Relaxed point defects in AgLaI4O12 (Cc)

Each is one defect in a periodic cell, named by the atoms that it adds and removes. Nearby atoms may have rearranged, and its site needn't be the most stable one. Unless it was free, the lattice is the bulk crystal's, which may come from another functional.

One interstitial H atom (Ag8HI32La8O96, atomic moments summing to 0.7 μB), loosely relaxed in HSE06:
145
Lattice="0 11.1812 0 -0.1232 0 12.9164 15.8253 2.7953 0.0306" pbc="T T T"
Ag 0.04 6.834 0.032
Ag 0.001 1.328 0.159
I 6.176 9.831 0.182
I 6.181 4.287 0.306
O 10.811 5.901 0.557
O 10.767 11.529 0.552
O 8.074 11.322 0.795
O 8.138 5.715 0.887
O 1.635 3.02 1.009
O 1.645 8.682 0.978
O 15.304 7.544 1.14
O 15.288 13.171 1.259
O 1.878 5.656 1.384
O 5.312 10.882 1.355
La 3.769 1.647 1.502
O 5.341 5.323 1.525
La 3.689 7.248 1.519
O 1.89 11.29 1.49
La 12.941 12.31 1.55
La 12.987 6.726 1.567
O 11.291 8.653 1.687
O 11.426 3.107 1.79
I 0.923 4.283 2.118
I 0.957 9.907 2.152
O 8.559 8.219 2.31
O 5.982 2.482 2.437
O 8.7 2.488 2.41
O 14.786 10.672 2.413
O 5.879 8.065 2.506
O 15.086 5.496 2.694
I 10.432 9.736 2.838
I 10.502 4.148 2.925
O 3.267 3.402 3.226
O 11.824 10.842 3.201
I 7.364 1.696 3.309
O 11.828 5.345 3.268
I 7.339 7.333 3.286
O 3.205 9.022 3.263
O 3.687 6.082 3.634
O 3.966 11.619 3.59
O 13.207 7.592 3.792
O 13.327 12.936 3.865
O 0.078 5.903 3.987
O 0.403 0.258 4.076
I 14.806 10.118 4.132
I 14.921 4.347 4.194
I 4.346 4.502 4.19
I 4.368 10.002 4.266
O 10.666 3.185 4.442
O 10.533 8.761 4.355
O 0.259 8.414 4.73
O 7.325 2.666 4.812
O 9.116 5.508 4.786
O 7.351 8.288 4.802
O 9.114 11.17 4.811
Ag 2.436 1.482 4.95
O 0.481 2.682 5.047
O 5.997 5.844 5.267
Ag 2.201 6.978 5.265
I 12.228 7.295 5.27
O 6.018 11.324 5.401
I 12.322 12.824 5.352
O 3.331 4.57 5.668
O 3.296 10.237 5.683
O 12.873 8.769 6.049
O 13.001 3.138 6.055
O 13.347 6.145 6.116
Ag 15.593 7.391 6.173
O 13.425 11.684 6.241
I 9.179 4.536 6.288
O 4.715 7.997 6.313
I 9.191 10.167 6.29
O 4.678 2.312 6.381
Ag -0.052 9.947 6.442
H 0.923 2.453 6.456
I 6.114 6.903 6.722
I 6.104 1.265 6.803
O 10.655 5.269 7.032
O 10.695 10.854 7.02
O 7.97 5.409 7.299
O 1.458 2.42 7.357
O 1.611 8.049 7.352
O 8.036 11.041 7.363
O 15.196 9.255 7.591
O 15.133 3.571 7.768
O 1.755 5.416 7.841
O 5.228 5.863 7.902
O 1.704 10.979 7.93
La 3.662 3.907 7.961
La 12.853 4.555 7.975
La 3.643 9.46 7.976
La 12.851 10.07 8.016
O 5.263 11.424 8.037
O 11.316 2.534 8.182
O 11.295 8.08 8.209
I 0.879 6.835 8.499
I 0.809 1.165 8.646
O 8.54 3.02 8.809
O 8.543 8.569 8.761
O 14.74 6.124 8.913
O 5.846 8.672 8.939
O 14.764 11.683 8.917
O 5.839 3.109 8.956
I 10.425 12.672 9.35
I 10.393 7.048 9.375
O 3.086 2.049 9.557
O 3.107 7.654 9.648
O 11.752 5.89 9.734
I 7.295 9.437 9.719
O 11.784 11.517 9.713
I 7.277 3.866 9.762
O 3.679 5.024 10.096
O 3.588 10.609 10.104
O 13.289 3.759 10.265
O 13.256 9.306 10.271
O 0.184 10.917 10.344
O 0.177 5.306 10.408
I 4.205 1.045 10.598
I 14.862 6.725 10.612
I 14.849 12.335 10.593
I 4.232 6.641 10.664
O 10.584 2.495 10.839
O 10.558 8.055 10.861
O 0.262 2.77 11.199
O 0.25 8.424 11.236
O 7.323 8.481 11.233
O 9.108 11.296 11.209
O 7.291 2.906 11.271
O 9.091 5.669 11.259
O 5.916 10.883 11.635
I 12.297 3.981 11.749
O 5.932 5.379 11.792
I 12.273 9.564 11.754
Ag 2.193 4.181 11.87
Ag 2.242 9.721 11.858
O 3.206 1.023 12.086
O 3.195 6.532 12.122
O 12.919 2.497 12.518
O 13.418 5.115 12.634
O 12.921 8.106 12.552
O 13.384 10.752 12.566
O 4.657 8.717 12.733
I 9.149 12.236 12.733
O 4.646 3.219 12.823
I 9.182 6.619 12.774

One interstitial H atom (Ag8HI32La8O96, charge -1), relaxed in HSE06:
145
Lattice="0 11.1812 0 -0.1232 0 12.9164 15.8253 2.7953 0.0306" pbc="T T T"
Ag 0.096 6.783 0.029
Ag 15.725 4.216 0.215
I 6.219 4.268 0.32
I 6.189 9.802 0.318
O 10.821 5.822 0.434
O 10.779 11.48 0.496
O 8.152 5.796 0.84
O 8.116 11.301 0.81
O 1.603 2.992 0.965
O 1.64 8.622 0.986
O 15.255 7.65 1.069
O 15.285 13.136 1.067
O 1.901 11.234 1.35
O 1.867 5.556 1.38
La 3.71 1.661 1.526
O 5.366 5.3 1.527
La 12.997 6.698 1.491
O 5.352 10.882 1.487
La 12.924 12.362 1.534
La 3.607 7.132 1.584
O 11.06 8.421 1.604
O 11.259 3.036 1.686
I 0.909 9.909 2.048
I 0.765 4.18 2.097
O 8.552 2.595 2.33
O 15.153 5.556 2.431
O 8.406 8.389 2.373
O 14.882 10.841 2.444
O 5.879 2.456 2.524
O 5.778 8.021 2.637
I 10.45 9.674 2.729
I 10.423 4.16 2.81
O 12 10.59 2.905
O 11.826 5.26 3.136
I 7.331 1.717 3.31
O 3.179 3.303 3.342
I 7.302 7.363 3.343
O 3.124 8.956 3.322
O 3.75 11.592 3.599
O 3.654 5.99 3.696
O 13.119 7.583 3.716
O 0.222 0.402 3.843
O 13.242 13.127 3.797
O -0.023 5.99 4.057
I 14.779 10.261 4.161
O 10.527 3.226 4.348
I 4.26 4.403 4.291
O 10.527 8.792 4.307
I 4.28 10.003 4.252
I 14.827 4.424 4.364
O 9.105 5.576 4.73
O 7.335 2.685 4.816
O 0.25 8.503 4.811
O 9.054 11.177 4.814
O 7.32 8.265 4.894
Ag 2.241 1.363 5.123
O 0.27 2.688 5.133
Ag 2.161 7.029 5.234
I 12.189 7.35 5.227
O 6.004 5.792 5.314
O 5.972 11.393 5.313
I 12.161 12.799 5.28
O 3.274 10.218 5.726
O 3.236 4.53 5.755
O 14.34 3.612 5.945
O 13.331 6.187 6.027
O 12.875 8.826 5.971
I 9.21 4.555 6.199
Ag 15.559 7.479 6.216
O 13.406 11.753 6.239
O 4.736 7.961 6.349
I 9.179 10.166 6.275
O 4.694 2.358 6.386
Ag 15.693 12.893 6.516
I 6.14 6.873 6.748
I 6.113 1.278 6.757
H 0.807 2.425 6.944
O 10.759 5.192 6.873
O 10.636 10.903 7.061
O 8.1 5.468 7.292
O 7.957 10.959 7.338
O 1.683 8.025 7.371
O 1.494 2.346 7.642
O 15.21 9.35 7.612
La 12.998 4.472 7.832
O 1.723 5.386 7.894
O 5.27 5.83 7.948
La 12.871 10.154 7.946
La 3.681 3.895 8.035
La 3.704 9.439 8.002
O 5.276 11.425 7.978
O 11.289 8.094 8.089
O 1.727 10.871 8.059
O 11.381 2.541 8.179
O 15.195 3.555 8.366
I 0.908 6.853 8.525
O 14.591 6.325 8.749
O 8.592 3.023 8.786
O 8.571 8.554 8.79
I 0.982 1.01 9.016
O 5.902 3.106 8.957
O 5.881 8.642 8.989
O 14.792 11.742 9.036
I 10.434 7.016 9.25
I 10.446 12.679 9.309
O 3.283 2.057 9.636
O 11.788 5.847 9.567
O 3.164 7.653 9.682
O 11.781 11.503 9.7
I 7.338 3.867 9.756
I 7.329 9.406 9.765
O 3.681 5.02 10.149
O 3.749 10.613 10.125
O 13.288 3.735 10.206
O 13.247 9.286 10.195
O 0.145 5.322 10.372
I 14.785 6.768 10.481
O 0.397 10.803 10.599
I 4.373 1.031 10.673
I 4.276 6.627 10.695
I 14.917 12.301 10.735
O 10.571 2.47 10.822
O 10.61 7.977 10.767
O 0.171 2.736 10.962
O 9.064 5.646 11.18
O 9.087 11.269 11.18
O 7.352 2.898 11.261
O 0.279 8.306 11.282
O 7.365 8.448 11.278
I 12.265 4.004 11.654
I 12.254 9.592 11.663
O 5.958 5.338 11.788
O 5.967 10.855 11.766
Ag 2.07 4.305 11.932
Ag 2.379 9.655 11.896
O 3.316 0.984 12.117
O 3.234 6.554 12.149
O 12.867 2.55 12.496
O 13.386 5.159 12.517
O 12.88 8.167 12.528
O 13.35 10.809 12.451
I 9.218 6.616 12.68
I 9.16 12.209 12.704
O 4.709 3.171 12.843
O 4.657 8.719 12.856

One interstitial H atom (Ag8HI32La8O96, charge -2, atomic moments summing to 0.8 μB), loosely relaxed in HSE06:
145
Lattice="0 11.1812 0 -0.1232 0 12.9164 15.8253 2.7953 0.0306" pbc="T T T"
Ag 15.804 9.608 0.057
I 6.223 9.908 0.308
I 6.091 4.363 0.354
O 10.795 6.01 0.528
O 10.797 11.71 0.548
O 1.638 3.018 0.936
O 8.125 5.809 0.873
O 8.158 11.329 0.866
O 1.654 8.635 0.962
H 8.703 3.573 1.149
O 15.282 7.475 1.142
O 15.32 13.109 1.196
O 1.86 5.674 1.35
O 9.33 2.927 1.515
La 12.964 6.623 1.545
La 3.744 7.291 1.52
O 5.381 10.995 1.466
O 1.903 11.274 1.455
La 12.954 12.364 1.526
La 3.791 1.665 1.576
O 11.906 3.531 1.667
O 5.291 5.332 1.722
O 11.33 8.765 1.675
I 0.962 4.283 2.05
I 0.985 9.885 2.112
O 8.599 8.242 2.352
O 14.758 10.622 2.419
O 14.819 5.071 2.487
O 5.915 8.085 2.585
O 5.861 2.5 2.654
I 10.589 4.206 2.721
I 10.443 9.797 2.853
O 3.169 3.534 3.14
O 3.228 9.149 3.147
O 11.797 10.961 3.227
I 7.384 7.34 3.326
O 11.835 5.463 3.409
I 7.164 1.525 3.572
O 3.621 6.176 3.689
O 13.328 7.603 3.742
O 3.83 11.737 3.787
O 13.389 13.041 3.816
O 0.216 5.891 3.947
O 0.286 0.315 3.977
O 10.643 2.999 4.063
I 4.324 4.563 4.103
I 14.877 10.043 4.127
I 14.928 4.45 4.182
O 10.611 8.8 4.345
I 4.278 10.077 4.325
O 0.266 8.427 4.691
O 0.297 2.836 4.779
O 9.02 5.344 4.755
O 9.04 11.111 4.837
O 7.435 8.265 4.858
I 12.305 7.23 5.181
I 12.293 12.816 5.225
O 6.977 2.298 5.264
O 5.997 5.871 5.255
Ag 2.3 1.515 5.36
Ag 2.229 7.027 5.366
O 3.401 4.48 5.636
O 3.102 10.067 5.674
O 5.766 10.99 5.899
O 12.813 3.148 6.014
O 13.417 6.05 6.015
O 12.927 8.661 6.07
O 13.395 11.705 6.151
I 9.2 4.484 6.304
I 9.205 10.139 6.33
O 4.705 7.978 6.376
Ag 15.694 7.21 6.499
Ag -0.051 9.942 6.455
O 4.517 2.128 6.617
I 6.102 6.886 6.741
O 10.743 10.859 6.946
I 6.011 1.193 7.029
O 10.67 5.32 6.951
O 8.001 5.342 7.321
O 1.5 2.571 7.441
O 1.549 8.191 7.365
O 8.115 11.019 7.455
O 15.164 3.681 7.597
O 15.218 9.313 7.615
O 1.794 5.564 7.712
O 5.24 5.813 7.903
O 1.754 11.099 7.869
La 3.597 3.895 7.985
La 12.827 4.531 7.952
La 3.653 9.489 8.049
La 12.881 10.084 7.978
O 11.135 2.647 8.156
O 11.27 8.139 8.237
O 5.218 11.452 8.432
I 0.823 1.294 8.542
I 0.925 6.923 8.512
O 8.398 2.882 8.943
O 14.681 6.147 8.893
O 8.559 8.561 8.854
O 14.764 11.719 8.881
O 5.881 8.678 8.965
O 5.736 3.169 9.084
I 10.361 12.696 9.323
I 10.383 7.072 9.375
O 3.019 7.668 9.592
O 11.8 11.613 9.589
O 3.031 2.035 9.654
O 11.748 5.914 9.702
I 7.203 3.913 9.847
I 7.299 9.437 9.797
O 3.406 5.087 10.017
O 13.205 3.725 10.194
O 3.527 10.573 10.22
O 13.201 9.376 10.297
O 0.127 5.319 10.398
O 0.078 10.889 10.472
I 4.182 1.024 10.638
I 4.293 6.572 10.559
I 14.826 6.736 10.602
I 14.788 12.283 10.597
O 10.554 2.475 10.84
O 10.556 8.044 10.891
O 0.241 2.781 11.15
O 5.749 5.331 11.193
O 0.186 8.34 11.211
O 9.067 5.731 11.263
O 7.311 8.464 11.302
O 9.176 11.147 11.255
O 7.216 3.013 11.402
I 12.3 3.938 11.734
O 5.986 10.921 11.739
Ag 2.258 4.097 11.801
Ag 2.203 9.571 11.787
I 12.241 9.55 11.807
O 3.423 6.547 12.141
O 3.239 1.048 12.167
O 13.02 2.461 12.435
O 13.431 5.13 12.506
O 12.914 8.074 12.543
O 13.351 10.716 12.645
I 9.127 12.254 12.685
I 9.157 6.72 12.75
Ag -0.015 1.179 12.855
O 4.529 3.303 12.907
O 4.677 8.838 12.889

One interstitial H atom (Ag8HI32La8O96, charge -3), relaxed in HSE06:
145
Lattice="0 11.1812 0 -0.1232 0 12.9164 15.8253 2.7953 0.0306" pbc="T T T"
O 13.543 10.734 0.038
Ag 15.806 4.034 0.138
Ag 0.031 6.828 0.186
I 6.185 4.2 0.253
I 6.161 9.83 0.346
O 10.8 6.034 0.507
O 10.786 11.591 0.549
O 8.095 5.716 0.752
O 8.136 11.203 0.799
O 1.733 8.534 1.02
O 15.407 12.97 0.974
O 1.648 3.013 1.077
O 15.349 7.576 1.246
O 5.336 5.263 1.441
O 1.938 11.177 1.401
La 13.048 6.64 1.513
La 3.687 1.651 1.609
O 1.946 5.589 1.594
La 3.767 7.173 1.605
O 11.498 8.735 1.558
O 5.35 10.901 1.558
O 11.315 3.225 1.697
La 12.952 12.647 1.735
O 8.473 2.524 2.087
I 0.954 9.825 2.062
I 0.928 4.232 2.239
O 8.673 8.108 2.171
O 14.991 5.221 2.373
O 5.985 8.061 2.445
O 5.838 2.438 2.665
I 10.314 4.413 2.745
I 10.565 9.739 2.744
O 14.813 10.835 2.685
O 13.897 2.956 3.079
I 7.376 1.641 3.191
O 11.814 5.357 3.171
I 7.456 7.263 3.192
O 11.878 10.894 3.187
O 3.263 3.461 3.307
O 3.229 8.935 3.336
O 3.68 11.604 3.672
O 3.965 6.078 3.768
O 13.389 7.527 3.775
O 0.459 0.258 3.905
I 14.925 4.285 3.982
O 0.298 5.978 4.031
O 9.375 5.514 4.114
O 10.389 3.105 4.164
O 10.67 8.665 4.181
I 4.333 10.04 4.259
I 14.931 10.096 4.326
I 4.373 4.428 4.365
H 9.473 3.002 4.523
O 0.443 2.725 4.581
O 7.706 2.576 4.688
O 7.519 8.225 4.692
O 9.205 11.013 4.721
O 0.33 8.437 4.955
I 12.313 7.238 5.196
O 5.981 11.528 5.207
Ag 2.164 1.378 5.298
Ag 2.355 7.062 5.265
I 12.183 12.82 5.372
O 6.066 5.608 5.689
O 3.264 4.599 5.763
O 3.356 10.139 5.755
O 13.001 3.164 5.999
O 12.747 8.752 6.033
O 13.441 6.177 6.144
Ag 0.074 4.201 6.243
I 9.195 10.027 6.216
O 13.398 11.623 6.167
I 8.96 5.31 6.323
O 4.813 2.483 6.364
Ag 15.622 12.895 6.414
O 4.81 7.908 6.48
I 6.165 1.311 6.72
O 10.634 5.758 7.082
I 6.137 6.782 7.062
O 10.602 10.738 7.08
O 7.893 10.854 7.149
O 1.703 7.968 7.388
O 1.611 2.379 7.478
O 15.194 9.255 7.486
O 15.186 3.588 7.69
La 12.814 4.583 7.885
O 1.668 5.317 7.864
O 7.8 5.306 7.923
O 5.249 11.465 7.88
La 3.665 9.435 8.04
La 12.881 10.126 8.01
O 1.735 10.936 7.999
O 10.968 3.02 8.14
La 3.593 3.831 8.064
O 5.067 5.922 8.245
I 0.835 6.795 8.465
O 11.485 8.216 8.486
I 0.847 1.186 8.618
O 8.288 2.591 8.906
O 14.797 6.015 8.892
O 8.591 8.672 8.886
O 14.929 11.579 8.929
O 5.865 8.706 9.048
O 5.721 3.171 9.1
I 10.433 12.841 9.172
O 12.038 12.008 9.275
I 10.488 7.102 9.474
O 3.08 2.057 9.755
I 7.277 3.764 9.814
O 11.814 5.9 9.787
O 3.054 7.716 9.783
I 7.306 9.491 9.828
O 3.714 10.633 10.134
O 13.236 3.727 10.187
O 3.422 5.031 10.171
O -0.052 5.328 10.368
O 13.171 9.79 10.463
O 0.128 10.788 10.529
I 14.774 6.652 10.582
I 14.857 12.162 10.644
I 4.156 6.592 10.69
I 4.226 1.061 10.755
O 10.504 2.48 10.783
O 10.617 8.012 11.036
O 9.12 5.71 11.198
O 9.165 11.156 11.21
O 0.241 2.832 11.265
O 0.264 8.256 11.296
O 7.326 8.51 11.325
O 7.198 2.826 11.371
I 12.27 3.916 11.691
O 5.862 5.248 11.713
Ag 2.224 9.63 11.809
O 5.906 10.915 11.821
Ag 2.06 4.258 11.981
I 12.34 9.613 12.051
O 3.194 0.904 12.207
O 3.208 6.528 12.215
O 12.915 2.427 12.432
O 13.17 8.083 12.484
O 13.401 5.068 12.551
I 9.152 6.689 12.701
I 9.143 12.172 12.689
O 4.652 3.09 12.851
O 4.605 8.78 12.877

One O vacancy (Ag8I32La8O95), loosely relaxed in r2SCAN+rVV10:
143
Lattice="0 11.1812 0 -0.1232 0 12.9164 15.8253 2.7953 0.0306" pbc="T T T"
Ag 15.798 4.069 0.108
I 6.155 4.249 0.273
I 6.144 9.845 0.291
O 10.765 11.509 0.55
O 10.771 5.909 0.553
O 1.649 3.065 0.935
O 8.084 5.693 0.88
O 1.64 8.666 0.927
O 8.083 11.269 0.886
O 15.266 7.539 1.123
O 15.238 13.087 1.109
La 3.694 1.674 1.534
O 5.281 5.278 1.495
O 1.822 5.709 1.453
La 3.693 7.254 1.531
O 5.278 10.87 1.522
O 1.777 11.334 1.495
La 12.922 12.258 1.538
La 12.956 6.666 1.558
O 11.416 3.111 1.744
O 11.4 8.695 1.716
I 0.906 4.279 2.096
I 0.887 9.869 2.081
O 8.623 2.53 2.292
O 14.859 5.083 2.3
O 8.594 8.165 2.271
O 5.903 2.463 2.452
O 5.884 8.059 2.466
O 14.899 10.634 2.461
I 10.46 4.145 2.89
I 10.461 9.723 2.881
O 3.165 3.496 3.188
O 3.109 9.075 3.204
I 7.348 1.688 3.267
O 11.792 5.337 3.279
I 7.347 7.311 3.273
O 11.828 10.883 3.288
O 3.744 6.152 3.68
O 3.723 11.729 3.679
O 13.429 7.463 3.822
O 13.409 13 3.822
I 15.022 4.277 4.007
O 0.289 5.929 4.14
I 4.296 4.506 4.221
I 4.266 10.082 4.223
I 14.942 10.11 4.218
O 10.602 3.128 4.392
O 10.561 8.689 4.366
O 0.561 2.585 4.639
O 7.354 2.689 4.769
O 9.115 5.544 4.779
O 7.354 8.316 4.771
O 0.341 8.522 4.776
O 9.128 11.145 4.785
O 6.009 5.795 5.326
Ag 2.304 7.062 5.348
I 12.395 7.27 5.3
O 5.993 11.363 5.312
I 12.352 12.842 5.299
Ag 2.444 1.479 5.446
O 3.229 4.618 5.679
O 3.21 10.218 5.688
O 12.955 3.188 6.019
O 12.884 8.865 5.967
O 13.486 11.734 6.225
O 4.662 2.381 6.294
Ag 0.059 4.279 6.3
I 9.198 4.565 6.293
O 13.548 6.266 6.304
O 4.667 7.993 6.297
I 9.194 10.149 6.289
Ag -0.058 9.939 6.579
I 6.101 1.315 6.734
I 6.1 6.929 6.746
O 10.726 5.274 6.997
O 10.7 10.868 7.024
O 8.012 11.056 7.335
O 1.559 2.564 7.412
O 8.042 5.492 7.35
O 1.568 8.136 7.375
O 15.2 3.647 7.634
O 15.179 9.266 7.555
O 1.753 5.477 7.809
O 1.781 11.097 7.884
La 3.635 3.923 7.989
La 12.905 4.53 7.986
O 5.224 5.902 7.969
La 3.631 9.513 7.995
La 12.872 10.094 8.007
O 5.228 11.479 7.962
O 11.323 2.492 8.163
O 11.335 8.078 8.17
I 0.84 6.879 8.507
I 0.86 1.32 8.572
O 8.547 3.022 8.734
O 8.552 8.613 8.754
O 5.835 3.123 8.913
O 14.798 6.113 8.93
O 5.834 8.7 8.92
O 14.787 11.737 8.92
I 10.406 7.039 9.333
I 10.398 12.63 9.324
O 3.084 2.128 9.691
I 7.291 3.875 9.726
O 11.775 5.885 9.741
O 3.074 7.715 9.672
I 7.285 9.462 9.735
O 11.768 11.48 9.743
O 3.64 5.056 10.116
O 3.678 10.643 10.124
O 13.282 3.696 10.245
O 13.3 9.316 10.273
O 0.206 5.308 10.475
O 0.21 10.896 10.512
I 4.217 1.095 10.706
I 4.208 6.685 10.684
I 14.876 6.713 10.655
I 14.873 12.308 10.658
O 10.51 2.47 10.827
O 10.533 8.065 10.831
O 0.302 2.764 11.249
O 7.294 2.867 11.223
O 9.067 5.636 11.238
O 0.298 8.341 11.229
O 7.285 8.458 11.235
O 9.057 11.205 11.242
I 12.26 3.94 11.726
Ag 2.218 4.156 11.814
O 5.931 5.375 11.763
I 12.277 9.524 11.759
Ag 2.23 9.711 11.772
O 5.936 10.983 11.79
O 3.149 6.545 12.147
O 3.149 0.932 12.16
O 12.869 2.429 12.492
O 12.892 8.005 12.493
O 13.402 5.082 12.594
O 13.417 10.654 12.647
O 4.602 3.179 12.745
I 9.114 12.198 12.746
I 9.129 6.618 12.753
O 4.583 8.789 12.757
Ag -0.08 6.759 12.873

One O vacancy (Ag8I32La8O95, charge +2), loosely relaxed in r2SCAN+rVV10:
143
Lattice="0 11.1812 0 -0.1232 0 12.9164 15.8253 2.7953 0.0306" pbc="T T T"
Ag 0.022 1.262 0.091
I 6.16 9.833 0.182
I 6.161 4.296 0.314
O 10.822 6.013 0.543
O 10.824 11.488 0.534
O 8.114 11.26 0.84
O 1.642 3.015 0.878
O 8.151 5.718 0.935
O 1.637 8.611 0.954
O 15.28 7.457 1.115
O 15.258 13.093 1.149
O 1.841 5.67 1.367
O 5.262 10.857 1.383
O 1.836 11.268 1.366
La 3.747 1.653 1.469
La 3.705 7.257 1.52
O 5.307 5.293 1.585
La 12.942 6.774 1.563
La 12.931 12.283 1.577
O 11.434 3.117 1.738
O 11.376 8.736 1.777
I 0.952 4.247 2.056
I 0.941 9.866 2.091
O 8.689 2.467 2.348
O 8.62 8.206 2.295
O 14.742 10.526 2.341
O 5.952 2.468 2.37
O 5.901 8.074 2.437
O 15.024 5.185 2.687
I 10.489 4.14 2.909
I 10.439 9.779 2.92
O 3.172 3.431 3.174
I 7.355 7.32 3.249
O 3.134 9.066 3.211
I 7.34 1.675 3.264
O 11.837 5.331 3.284
O 11.811 10.945 3.317
O 3.841 11.708 3.615
O 3.625 6.119 3.657
O 13.292 7.514 3.802
O 13.416 13.048 3.816
O 0.149 5.799 4.001
O 0.391 0.287 4.109
I 14.842 10.011 4.098
I 4.282 4.506 4.169
I 4.299 10.062 4.23
O 10.646 3.125 4.407
I 15.028 4.432 4.352
O 10.568 8.781 4.44
O 0.302 8.373 4.628
O 7.278 2.678 4.763
O 9.131 5.517 4.788
O 7.347 8.314 4.759
O 9.102 11.208 4.78
O 0.435 2.673 5.21
O 5.981 5.849 5.237
Ag 2.441 1.474 5.349
Ag 2.209 6.999 5.31
I 12.278 7.223 5.275
I 12.377 12.843 5.3
O 5.994 11.281 5.42
O 3.247 4.554 5.66
O 3.214 10.262 5.671
O 12.978 3.177 6.051
O 13.411 6.041 6.1
O 12.982 8.684 6.058
O 4.687 8.057 6.225
O 13.538 11.717 6.185
I 9.139 4.528 6.299
I 9.156 10.212 6.284
O 4.561 2.273 6.377
Ag 15.621 7.356 6.361
Ag -0.001 9.902 6.374
I 6.115 6.978 6.656
I 6.077 1.289 6.787
O 10.714 10.863 6.971
O 10.633 5.232 7.074
O 7.936 5.448 7.307
O 1.569 8.068 7.386
O 8.065 11.19 7.371
O 15.191 9.266 7.637
O 1.706 11.126 7.716
O 14.988 3.336 7.938
O 1.725 5.371 7.872
O 5.205 5.976 7.881
La 12.841 10.085 7.935
La 3.791 4.026 7.967
La 12.792 4.518 8.032
La 3.642 9.483 7.959
O 11.275 8.058 8.116
O 5.28 11.453 8.076
O 11.416 2.408 8.243
I 0.886 6.827 8.563
O 8.58 8.686 8.733
I 0.671 0.933 8.835
O 8.675 3.137 8.807
O 14.696 6.185 8.837
O 5.932 3.182 8.878
O 5.848 8.71 8.895
O 14.594 11.544 9.22
I 10.382 7.092 9.359
I 10.405 12.612 9.391
O 3.071 2.136 9.495
O 3.088 7.688 9.645
I 7.354 3.952 9.748
I 7.282 9.512 9.703
O 11.736 5.929 9.78
O 11.72 11.362 9.778
O 3.732 5.058 10.12
O 13.204 9.055 10.098
O 3.563 10.663 10.065
O 0.513 10.901 10.219
O 13.34 3.819 10.342
O 0.186 5.229 10.539
I 4.189 1.117 10.552
I 14.827 6.647 10.598
I 4.23 6.707 10.712
O 10.581 8.177 10.846
O 10.603 2.447 10.883
I 14.763 12.207 10.877
O 0.221 2.59 11.075
O 7.33 2.945 11.241
O 7.32 8.507 11.203
O 9.104 11.267 11.219
O 9.089 5.736 11.263
O 0.386 8.487 11.355
I 12.255 9.558 11.537
O 5.909 10.946 11.663
I 12.292 3.965 11.82
Ag 2.23 4.1 11.757
O 5.945 5.484 11.854
Ag 2.351 9.817 11.944
O 3.145 1.079 12.034
O 3.126 6.54 12.135
O 13.626 10.884 12.073
O 12.905 2.423 12.517
O 13.004 8.314 12.587
O 4.614 8.737 12.677
O 4.603 3.259 12.76
O 13.426 5.068 12.758
I 9.139 6.688 12.797
I 9.165 12.213 12.76
Ag -0.055 6.737 12.89
